Relaxed point defects in MgSe (P63mc)

Each is one defect in a periodic cell, named by the atoms that it adds and removes. Nearby atoms may have rearranged, and its site needn't be the most stable one. Unless it was free, the lattice is the bulk crystal's, which may come from another functional.

One interstitial Mg atom (Mg49Se48, charge +2), relaxed in r2SCAN+rVV10:
97
Lattice="0 0 13.5781 12.6305 7.2922 0 0 14.5844 0" pbc="T T T"
Mg 12.628 7.315 1.036
Se 10.625 6.148 2.429
Se 12.627 9.631 2.421
Se 2.012 13.448 2.419
Se 4.229 2.462 2.532
Se 2.105 6.068 2.531
Se 6.342 6.109 2.528
Se 0.003 9.722 2.533
Se 4.188 9.756 2.531
Se 8.403 9.751 2.532
Se 6.293 13.403 2.528
Se 10.526 13.359 2.531
Se 8.446 17.048 2.529
Mg 8.427 4.882 3.345
Mg 4.205 12.178 3.34
Mg 12.629 12.163 3.344
Mg 2.187 1.285 3.445
Mg 4.237 4.892 3.365
Mg 2.104 8.5 3.367
Mg 6.295 8.541 3.367
Mg 10.443 8.573 3.447
Mg 0.011 12.078 3.447
Mg 8.395 12.182 3.365
Mg 6.337 15.835 3.365
Mg 10.531 15.793 3.366
Se 0 4.844 5.898
Se 4.217 4.867 5.919
Se 8.453 4.896 5.899
Se 2.095 8.53 5.921
Se 6.328 8.535 5.921
Se 4.182 12.191 5.897
Se 8.42 12.153 5.919
Se 6.304 15.828 5.919
Se 10.544 15.825 5.919
Se 2.091 1.228 5.975
Se 10.543 8.516 5.975
Se 0.008 12.189 5.976
Mg 2.111 6.093 6.709
Mg 6.318 6.098 6.714
Mg 4.211 9.741 6.712
Mg 6.32 13.39 6.709
Mg 10.523 13.387 6.71
Mg 8.425 17.03 6.711
Mg 0.001 2.457 6.811
Mg 4.216 2.455 6.778
Mg 10.524 6.088 6.806
Mg 0.006 9.737 6.781
Mg 8.418 9.74 6.781
Mg 2.118 13.387 6.81
Se 2.117 6.118 9.277
Se 6.293 6.094 9.281
Se 4.226 9.721 9.279
Se 6.342 13.387 9.277
Se 10.515 13.41 9.278
Se 8.409 17.014 9.278
Se 4.186 2.438 9.358
Se 10.515 6.084 9.385
Se 8.448 9.725 9.36
Se 0.002 9.77 9.36
Se 12.627 9.758 9.391
Se 2.121 13.382 9.391
Mg 8.361 4.844 10.061
Mg 4.195 4.888 10.12
Mg 0 4.956 10.061
Mg 2.119 8.536 10.12
Mg 6.32 8.51 10.12
Mg 4.277 12.136 10.061
Mg 8.437 12.176 10.12
Mg 6.312 15.804 10.118
Mg 10.514 15.829 10.12
Mg 2.093 1.232 10.16
Mg 10.535 8.512 10.163
Mg 0.003 12.185 10.162
Se 8.221 4.767 12.639
Se 4.403 12.055 12.639
Se 12.625 12.401 12.64
Se 4.134 4.853 12.7
Se 6.37 8.475 12.701
Se 2.113 8.599 12.7
Se 8.489 12.139 12.701
Se 6.247 15.77 12.699
Se 10.51 15.895 12.702
Se 1.984 1.172 12.814
Se 10.636 8.453 12.817
Se 12.627 19.596 12.814
Mg 10.254 5.932 13.377
Mg 12.62 10.052 13.356
Mg 2.369 13.236 13.351
Mg 6.216 6.072 13.547
Mg 4.271 9.666 13.549
Mg 6.407 13.365 13.546
Mg 10.49 13.48 13.549
Mg 8.349 16.959 13.547
Mg 4.186 2.441 13.554
Mg 2.129 6.187 13.55
Mg 8.434 9.725 13.555
Mg -0.001 9.762 13.556

One Mg vacancy (Mg23Se24, charge -2), relaxed in r2SCAN+rVV10:
47
Lattice="8.4203 0 -6.7891 -4.2102 7.2922 -6.7891 4.2102 7.2922 6.7891" pbc="T T T"
Mg 4.23 4.879 -10.189
Mg 6.253 8.538 -10.208
Se 4.203 4.857 -7.611
Se 2.079 8.502 -7.608
Se 6.321 8.486 -7.603
Mg 4.203 9.718 -6.85
Mg 6.397 6.016 -6.825
Mg 2.093 6.068 -6.806
Mg -2.115 6.165 -6.819
Se 4.196 2.418 -4.222
Se 8.428 2.435 -4.23
Se -2.078 6.072 -4.223
Se 2.106 6.068 -4.228
Se 6.323 6.08 -4.219
Se 0.006 9.725 -4.219
Se 4.216 9.727 -4.247
Se 8.442 9.729 -4.226
Se 6.32 13.371 -4.218
Mg 6.379 1.266 -3.425
Mg 4.221 4.846 -3.403
Mg 8.439 4.793 -3.421
Mg 2.104 8.505 -3.413
Mg 6.331 8.509 -3.414
Mg 4.211 12.168 -3.411
Mg 2.098 1.232 -3.285
Mg 0 4.851 -3.287
Mg 10.549 8.514 -3.285
Se 2.024 1.246 -0.788
Se 0.004 4.779 -0.789
Se 4.208 4.859 -0.824
Se 8.423 4.874 -0.816
Se 2.114 8.499 -0.839
Se 6.305 8.519 -0.84
Se 10.578 8.547 -0.787
Se -0.007 12.147 -0.825
Se 4.191 12.142 -0.838
Mg 4.112 2.379 -0.037
Mg 2.023 6.028 -0.033
Mg 6.308 6.082 -0.016
Mg 10.523 6.173 -0.035
Mg 0.003 9.717 -0.014
Mg 4.204 9.721 0.013
Mg 8.49 9.673 -0.03
Se 2.106 6.106 2.563
Se 6.311 6.093 2.562
Se 4.215 9.728 2.556
Mg 4.196 4.871 3.384

One Mg vacancy (Mg23Se24), relaxed in r2SCAN+rVV10:
47
Lattice="8.4203 0 -6.7891 -4.2102 7.2922 -6.7891 4.2102 7.2922 6.7891" pbc="T T T"
Mg 1.835 8.338 -10.02
Se 6.201 8.584 -7.956
Se 4.228 4.827 -7.575
Se 2.166 8.512 -7.516
Mg 6.347 6.179 -6.969
Mg -2.043 6.057 -6.793
Mg 0.03 9.726 -6.785
Mg 4.264 9.815 -6.811
Mg 2.151 6.071 -6.711
Se 6.916 1.616 -6.633
Mg 6.423 13.507 -6.647
Mg 4.405 2.51 -6.49
Se 7.972 2.198 -4.502
Se 8.282 9.734 -4.425
Se 6.21 6.122 -4.333
Se -2.146 5.932 -4.229
Se -0.003 9.741 -4.183
Se 4.19 9.672 -4.207
Se 2.056 6.065 -4.131
Se 6.244 13.244 -4.117
Se 4.035 2.426 -3.978
Mg -2.211 8.441 -3.882
Mg 8.282 4.858 -3.625
Mg 6.323 8.484 -3.371
Mg -0.04 4.82 -3.259
Mg 4.191 4.893 -3.328
Mg 2.077 8.491 -3.349
Mg 4.143 12.066 -3.321
Mg 8.389 12.074 -3.349
Mg 1.982 1.163 -3.071
Se 8.541 4.952 -0.956
Se 0 12.264 -0.888
Se -0.031 4.847 -0.762
Se 4.328 4.91 -0.776
Se 6.585 8.54 -0.805
Se 4.279 12.121 -0.774
Se 2.172 8.557 -0.669
Se 2.125 1.215 -0.549
Mg -0.152 9.799 -0.251
Mg 2.081 5.96 -0.121
Mg 6.446 6.108 0.023
Mg 4.461 9.726 0.046
Mg 2.042 8.507 2.139
Se 2.048 6.006 2.492
Se 6.339 6.104 2.608
Se 4.211 9.68 2.61
Mg 4.201 4.906 3.336

One Mg vacancy (Mg23Se24, charge +2), relaxed in r2SCAN+rVV10:
47
Lattice="8.4203 0 -6.7891 -4.2102 7.2922 -6.7891 4.2102 7.2922 6.7891" pbc="T T T"
Mg 4.246 4.887 -10.069
Mg 1.589 8.199 -9.902
Se 4.194 4.965 -7.524
Se 1.965 8.54 -7.478
Se 6.289 8.54 -7.476
Mg 4.142 9.722 -6.752
Mg 6.359 13.309 -6.799
Mg 4.263 2.57 -6.727
Mg 6.389 6.055 -6.746
Mg 8.44 9.727 -6.67
Mg 2.066 6.083 -6.647
Se 8.403 1.242 -6.313
Se 4.204 2.5 -4.154
Se -2.101 6.087 -4.202
Se 6.261 6.127 -4.171
Se 4.227 9.742 -4.202
Se 0.006 9.782 -4.187
Se 6.363 13.356 -4.233
Se 2.061 6.128 -4.107
Se 8.467 9.741 -4.093
Mg 2.14 8.564 -3.35
Mg 6.32 8.558 -3.351
Mg 4.228 12.147 -3.414
Mg 4.169 4.946 -3.293
Mg 0.043 12.196 -3.348
Mg -0.001 4.883 -3.214
Mg 8.433 5.408 -3.235
Mg -1.579 8.235 -3.079
Se 1.958 1.177 -0.875
Se 10.636 8.498 -0.876
Se 4.233 12.221 -0.862
Se 4.181 4.937 -0.755
Se 8.409 4.855 -0.798
Se 2.099 8.547 -0.788
Se 6.436 8.546 -0.779
Se 0.005 12.099 -0.808
Se -0.037 4.767 -0.717
Mg 1.982 6.085 -0.063
Mg 4.25 9.771 -0.112
Mg 6.301 6.113 0.032
Mg 2.09 13.286 0.015
Mg 4.073 2.563 0.075
Se 4.231 9.876 2.45
Se 2.175 6.111 2.554
Se 6.349 6.116 2.596
Mg 2.244 8.568 3.193
Mg 6.214 8.576 3.182

One Mg vacancy (Mg23Se24, charge -1, atomic moments summing to 0.6 μB), relaxed in r2SCAN+rVV10:
47
Lattice="8.4203 0 -6.7891 -4.2102 7.2922 -6.7891 4.2102 7.2922 6.7891" pbc="T T T"
Mg 4.223 4.86 -10.19
Se 2.098 8.508 -7.654
Se 6.318 8.491 -7.66
Se 4.195 4.858 -7.615
Mg 6.352 6.034 -6.825
Mg -2.102 6.117 -6.804
Mg 2.087 6.073 -6.809
Mg 4.214 9.717 -6.837
Se 4.222 9.722 -4.251
Se 4.18 2.427 -4.215
Se 8.432 2.446 -4.22
Se -2.071 6.044 -4.21
Se 2.088 6.07 -4.226
Se 6.307 6.091 -4.235
Se 0.031 9.733 -4.242
Se 8.447 9.713 -4.226
Se 6.324 13.355 -4.238
Mg 6.321 1.227 -3.465
Mg -2.094 8.504 -3.471
Mg 4.208 4.862 -3.408
Mg 8.434 4.872 -3.444
Mg 2.116 8.503 -3.409
Mg 6.332 8.514 -3.408
Mg 4.212 12.158 -3.414
Mg 2.088 1.217 -3.296
Mg 0.012 4.817 -3.296
Mg 10.563 8.526 -3.302
Se 8.433 4.865 -0.85
Se 2.044 1.226 -0.764
Se 0.003 4.788 -0.753
Se 4.215 4.864 -0.834
Se 2.115 8.486 -0.839
Se 6.326 8.509 -0.84
Se 10.589 8.547 -0.768
Se 0.008 12.134 -0.826
Se 4.2 12.134 -0.844
Mg 4.151 2.404 -0.045
Mg 2.065 6.037 -0.006
Mg 6.321 6.076 -0.02
Mg 10.545 6.134 -0.04
Mg 0.006 9.705 -0.018
Mg 4.216 9.709 0.001
Mg 8.474 9.697 -0.014
Se 2.129 6.11 2.58
Se 6.323 6.092 2.559
Se 4.225 9.716 2.554
Mg 4.221 4.868 3.39

One Mg vacancy (Mg23Se24, charge +1, atomic moments summing to 0.6 μB), loosely relaxed in r2SCAN+rVV10:
47
Lattice="8.4203 0 -6.7891 -4.2102 7.2922 -6.7891 4.2102 7.2922 6.7891" pbc="T T T"
Mg 4.218 4.856 -10.08
Mg 1.733 8.286 -10.06
Se 6.308 8.512 -7.584
Se 2.115 8.557 -7.601
Se 4.173 4.974 -7.536
Mg 6.396 6.041 -6.789
Mg 4.225 9.752 -6.782
Mg 6.447 13.387 -6.752
Mg 4.094 2.594 -6.702
Mg 2.046 6.122 -6.704
Mg 8.434 9.693 -6.732
Se 8.254 1.207 -6.452
Se -2.101 6.011 -4.195
Se 6.277 6.149 -4.2
Se 8.429 9.729 -4.161
Se 0.053 9.776 -4.216
Se 4.205 9.756 -4.229
Se 6.315 13.301 -4.189
Se 4.184 2.52 -4.149
Se 2.065 6.12 -4.144
Mg 2.065 1.258 -3.352
Mg 6.286 8.58 -3.361
Mg 4.189 4.958 -3.307
Mg 2.149 8.542 -3.345
Mg 4.185 12.14 -3.331
Mg 0.017 4.848 -3.215
Mg 8.447 5.462 -3.202
Mg -1.65 8.252 -3.233
Se 2.239 1.194 -0.774
Se 8.46 4.891 -0.773
Se 4.237 4.963 -0.763
Se 2.102 8.512 -0.791
Se 10.262 8.484 -0.838
Se 6.315 8.553 -0.798
Se 0.011 12.069 -0.835
Se 4.198 12.173 -0.783
Se -0.015 4.76 -0.716
Mg 4.255 2.559 0.023
Mg 2.009 6.055 -0.046
Mg 4.192 9.744 0.02
Mg 2.044 13.353 0.013
Mg 6.348 6.141 0.06
Se 2.182 6.142 2.556
Se 6.348 6.13 2.621
Se 4.246 9.778 2.58
Mg 4.249 4.903 3.419
Mg 2.177 8.581 3.354

One Mg vacancy (Mg23Se24, charge +3, atomic moments summing to 0.6 μB), loosely relaxed in r2SCAN+rVV10:
47
Lattice="8.4203 0 -6.7891 -4.2102 7.2922 -6.7891 4.2102 7.2922 6.7891" pbc="T T T"
Mg 4.216 4.817 -10.08
Mg 1.66 8.236 -9.915
Se 4.184 4.864 -7.54
Se 2.07 8.509 -7.486
Se 6.306 8.482 -7.491
Mg 4.16 2.469 -6.752
Mg 2.094 6.057 -6.672
Mg 6.234 6.051 -6.686
Mg 4.197 9.721 -6.707
Mg 8.421 9.718 -6.674
Mg 0.001 9.783 -6.681
Mg 6.362 13.312 -6.684
Se 4.238 2.471 -4.197
Se -2.147 6.067 -4.186
Se 6.277 6.066 -4.157
Se 4.212 9.728 -4.165
Se 0.014 9.766 -4.153
Se 6.354 13.337 -4.156
Se 2.097 6.1 -4.121
Se 8.413 9.696 -4.122
Mg -0.005 4.829 -3.53
Mg 4.18 4.877 -3.299
Mg 2.132 8.533 -3.341
Mg 6.284 8.518 -3.346
Mg 4.223 12.126 -3.343
Mg 0.043 12.174 -3.293
Mg 8.422 5.396 -3.133
Mg -1.646 8.253 -3.125
Se 2.081 1.224 -0.869
Se -0.021 4.832 -0.863
Se 10.548 8.499 -0.88
Se 4.223 4.854 -0.758
Se 2.053 8.479 -0.777
Se 6.341 8.473 -0.782
Se -0.01 12.124 -0.752
Se 4.208 12.195 -0.779
Se 8.433 4.872 -0.71
Se -0.014 2.415 -0.154
Mg 4.202 9.719 -0.072
Mg 2.165 6.076 0.035
Mg 2.073 13.296 0.048
Mg 6.297 6.075 0.105
Se 4.222 9.728 2.502
Se 2.147 6.039 2.592
Se 6.344 6.076 2.658
Mg 2.153 8.514 3.235
Mg 6.299 8.532 3.247

One Mg vacancy (Mg23Se24, charge +4), loosely relaxed in r2SCAN+rVV10:
47
Lattice="8.4203 0 -6.7891 -4.2102 7.2922 -6.7891 4.2102 7.2922 6.7891" pbc="T T T"
Mg 2.006 8.4 -10.222
Se 2.293 8.475 -7.705
Se 6.383 8.455 -7.731
Se 4.192 4.921 -7.636
Mg 6.381 13.241 -6.784
Mg 4.237 2.611 -6.736
Mg 2.115 6.097 -6.727
Mg 6.132 6.17 -6.669
Mg 4.366 9.667 -6.737
Mg 8.397 9.659 -6.732
Mg 0.574 9.922 -6.661
Se 8.368 2.47 -4.431
Se 6.35 13.343 -4.278
Se 4.268 2.476 -4.205
Se -2.086 6.036 -4.222
Se 2.103 6.106 -4.172
Se 6.297 6.127 -4.154
Se 0.038 9.686 -4.25
Se 4.243 9.666 -4.181
Se 8.414 9.708 -4.152
Mg 0.049 4.838 -3.494
Mg -2.004 8.446 -3.487
Mg 4.192 4.895 -3.406
Mg 8.415 5.007 -3.42
Mg 0.056 12.103 -3.399
Mg 4.277 12.101 -3.444
Mg 8.419 12.145 -3.395
Mg 2.135 8.504 -3.313
Mg 6.327 8.528 -3.267
Se 4.201 4.826 -0.857
Se 8.505 4.78 -0.894
Se 4.321 12.109 -0.874
Se 10.661 8.656 -0.804
Se 0.023 12.078 -0.85
Se -0.102 4.752 -0.728
Se 2.087 8.437 -0.744
Se 6.429 8.454 -0.623
Se 0.033 2.449 -0.058
Mg 6.379 5.93 -0.066
Mg 4.213 9.693 -0.043
Mg 2.234 6.055 0.124
Mg 2.174 12.793 0.132
Mg 6.394 8.409 2.284
Se 6.364 5.931 2.508
Se 4.276 9.723 2.569
Se 2.164 6.059 2.65
Mg 2.158 8.536 3.164
